Relaxed structures from a DFT study of N in place of O at the 180° domain wall on (100) in tetragonal PbTiO3

They can include metastable forms and reference structures, such as a clean host or a free molecule. Learned potentials proposed many of the starting structures, and made any amorphous part.

The defect with the wall at one place (NO107Pb36Ti36, charge -1), relaxed in r2SCAN+rVV10:
180
Lattice="8.2658 0 0 0 7.8106 0 0.0004 0.0001 35.1343" pbc="T T T"
Pb 4.112 0.201 0
Pb 8.246 0.201 -0.001
O 2.046 1.866 -0.001
O 6.18 1.865 0
Pb 4.111 4.106 0.001
Pb 8.249 4.106 -0.002
O 2.046 5.77 -0.001
O 6.18 5.771 0
O 0.084 1.921 1.916
O 4.217 1.922 1.914
Ti 1.897 2.01 1.943
Ti 6.03 2.01 1.943
O 0.084 5.827 1.916
O 4.218 5.827 1.914
Ti 1.896 5.915 1.945
Ti 6.03 5.915 1.941
O 2.155 3.88 1.957
O 6.288 3.88 1.96
O 2.155 7.786 1.957
O 6.288 7.786 1.96
Pb 3.775 0.03 3.907
Pb 7.909 0.032 3.907
O 2.197 1.927 3.894
O 6.33 1.927 3.897
Pb 3.776 3.936 3.907
Pb 7.909 3.935 3.907
O 2.198 5.833 3.894
O 6.33 5.832 3.897
O 0.1 1.939 5.838
O 4.234 1.939 5.836
O 2.194 3.893 5.836
O 6.329 3.893 5.843
O 0.099 5.844 5.836
O 4.236 5.844 5.835
Ti 6.007 5.857 5.849
O 2.194 7.799 5.837
O 6.329 7.799 5.843
Ti 1.872 1.951 5.852
Ti 6.005 1.952 5.853
Ti 1.871 5.857 5.855
O 2.191 1.94 7.788
O 6.326 1.941 7.795
Pb 3.768 3.903 7.815
Pb 7.905 3.899 7.816
O 2.194 5.846 7.785
O 6.329 5.846 7.793
Pb 3.768 7.803 7.815
Pb 7.905 7.808 7.816
O 0.091 1.943 9.741
O 4.227 1.942 9.738
O 2.183 3.893 9.725
O 6.321 3.895 9.742
O 0.086 5.848 9.745
O 4.232 5.848 9.727
O 2.183 7.803 9.725
O 6.321 7.802 9.742
Ti 1.862 1.945 9.757
Ti 5.995 1.944 9.763
Ti 6.001 5.849 9.751
Ti 1.86 5.851 9.768
O 2.171 1.942 11.686
O 6.316 1.944 11.704
Pb 3.752 3.912 11.718
Pb 7.9 3.899 11.725
O 2.195 5.848 11.666
O 6.308 5.849 11.696
Pb 3.751 7.789 11.719
Pb 7.9 7.802 11.725
O 2.171 0.003 13.612
O 4.21 1.944 13.637
O 2.17 3.884 13.612
O 0.044 5.849 13.637
O 4.229 5.849 13.63
O 0.085 1.944 13.653
Ti 1.856 1.946 13.658
Ti 5.973 1.946 13.671
O 6.309 3.895 13.654
Ti 1.835 5.851 13.717
Ti 6.003 5.85 13.654
O 6.309 7.804 13.654
O 2.149 1.943 15.622
O 6.304 1.943 15.62
Pb 7.896 3.917 15.614
Pb 3.719 3.965 15.614
N 2.147 5.848 15.62
O 6.301 5.849 15.62
Pb 3.717 7.746 15.613
Pb 7.894 7.798 15.613
Ti 1.843 5.859 17.516
O 2.178 0.003 17.63
O 0.089 1.941 17.591
O 4.215 1.942 17.61
Ti 1.862 1.954 17.574
Ti 5.979 1.955 17.567
O 2.177 3.884 17.632
O 6.315 3.895 17.586
O 0.05 5.844 17.608
O 4.233 5.847 17.616
Ti 6.008 5.86 17.585
O 6.315 7.804 17.587
Pb 3.761 0.019 19.506
Pb 7.907 0.034 19.502
O 6.326 1.932 19.535
Pb 3.763 3.949 19.507
Pb 7.909 3.943 19.502
O 6.317 5.837 19.542
O 2.181 1.931 19.555
O 2.206 5.839 19.576
O 0.088 1.926 21.531
O 4.226 1.929 21.536
Ti 1.898 2.009 21.482
Ti 6.036 2.014 21.482
O 2.166 3.884 21.507
O 6.298 3.885 21.486
O 0.085 5.831 21.527
O 4.229 5.835 21.549
Ti 1.898 5.917 21.47
Ti 6.041 5.918 21.495
O 2.166 7.795 21.511
O 6.301 7.791 21.485
Pb 4.083 0.194 23.397
Pb 8.227 0.195 23.41
O 2.069 1.876 23.448
O 6.205 1.867 23.439
Pb 4.072 4.097 23.396
Pb 8.24 4.104 23.414
O 6.213 5.78 23.442
O 2.065 5.769 23.452
O 4.021 1.918 25.371
O 8.152 1.919 25.367
Ti 2.209 2.003 25.374
Ti 6.338 2.006 25.367
O 1.953 3.879 25.419
O 6.087 3.879 25.413
O 4.023 5.825 25.369
O 8.152 5.822 25.373
Ti 2.211 5.91 25.371
Ti 6.338 5.91 25.373
O 1.952 7.785 25.414
O 6.088 7.784 25.415
Pb 0.321 0.032 27.317
Pb 4.456 0.034 27.316
O 1.902 1.922 27.346
O 6.036 1.924 27.344
Pb 0.322 3.94 27.317
Pb 4.456 3.937 27.316
O 1.903 5.83 27.347
O 6.035 5.828 27.345
O 3.993 1.933 29.292
O 8.126 1.933 29.293
Ti 2.221 1.958 29.281
Ti 6.354 1.958 29.28
O 1.899 3.889 29.295
O 6.031 3.889 29.295
O 3.994 5.838 29.294
O 8.126 5.838 29.293
Ti 2.222 5.864 29.281
Ti 6.353 5.863 29.281
O 1.898 7.795 29.297
O 6.032 7.795 29.294
Pb 0.318 0.034 31.226
Pb 4.451 0.034 31.227
O 1.896 1.924 31.238
O 6.029 1.924 31.238
Pb 0.318 3.939 31.226
Pb 4.451 3.939 31.227
O 1.896 5.829 31.238
O 6.029 5.829 31.238
O 4.009 1.921 33.218
O 8.142 1.92 33.218
Ti 2.197 2.01 33.19
Ti 6.329 2.01 33.19
O 1.937 3.88 33.175
O 6.071 3.88 33.175
O 4.009 5.826 33.218
O 8.142 5.826 33.218
Ti 2.197 5.915 33.19
Ti 6.329 5.915 33.19
O 1.938 7.785 33.175
O 6.071 7.785 33.175
